Relaxed surfaces of La2ZnO4 (Cmce)

Miller indices refer to the conventional cell with roughly a = 5.5 Å, b = 12.7 Å, c = 5.6 Å. A slab's termination, or an adsorbate's site, needn't be the most stable one. Unless it was free, the lattice is the bulk crystal's, which may come from another functional.

A (001) slab (8 La, 16 O and 4 Zn atoms), relaxed in r2SCAN:
28
Lattice="5.5007 0 0 -2.7503 6.2971 0 0 0 26.984" pbc="T T F"
O 3.81 0.001 8.193
Zn 5.418 0.007 9.242
La 2.94 1.772 9.459
La 0.192 4.528 9.456
O -0.113 2.238 9.632
O 2.635 4.061 9.635
O 1.539 0.001 10.284
O 4.263 0.003 10.936
Zn 2.744 0 12.116
La 0.01 1.763 12.092
O 2.776 2.219 12.107
O 0.027 4.082 12.106
La 2.76 4.539 12.089
O 1.213 0.002 13.257
O 3.963 0.002 13.727
Zn 5.494 0 14.867
La 2.761 1.763 14.892
O 0.026 2.219 14.877
O 2.777 4.082 14.878
La 0.01 4.539 14.895
O 1.513 0.003 16.048
O 4.289 0.001 16.7
O -0.115 4.061 17.349
O 2.638 2.238 17.352
La 0.19 1.772 17.525
La 2.943 4.528 17.528
Zn 2.667 0.007 17.742
O 1.06 0.001 18.79

A (001) slab (8 La, 16 O and 4 Zn atoms), relaxed in r2SCAN with the first 9 atoms held:
28
Lattice="5.5007 0 0 -2.7503 6.2971 0 0 0 26.9013" pbc="T T F"
O -1.375 6.089 12.074
O 1.375 6.089 12.074
O 0 2.295 13.11
La 2.75 1.735 13.409
Zn 0 0 13.492
La 0 4.562 13.575
O 2.75 4.003 13.874
O 1.375 0.208 14.91
O 4.126 0.208 14.91
Zn 2.75 6.256 7.912
O 2.75 4.33 8.107
La 0 4.833 8.151
O 1.39 0.139 9.251
O 4.111 0.139 9.251
O 0 3.885 10.105
La 2.75 4.517 10.562
Zn 2.75 0.284 10.689
La 0 1.674 10.845
O 2.75 2.284 11.074
O 0 4.074 15.807
Zn 0 6.084 16.282
La 2.75 4.681 16.362
La 0 1.868 16.829
O 2.75 2.474 17.098
O -1.364 6.171 17.65
O 1.364 6.171 17.65
La 2.75 1.23 18.93
O 0 2.057 18.941
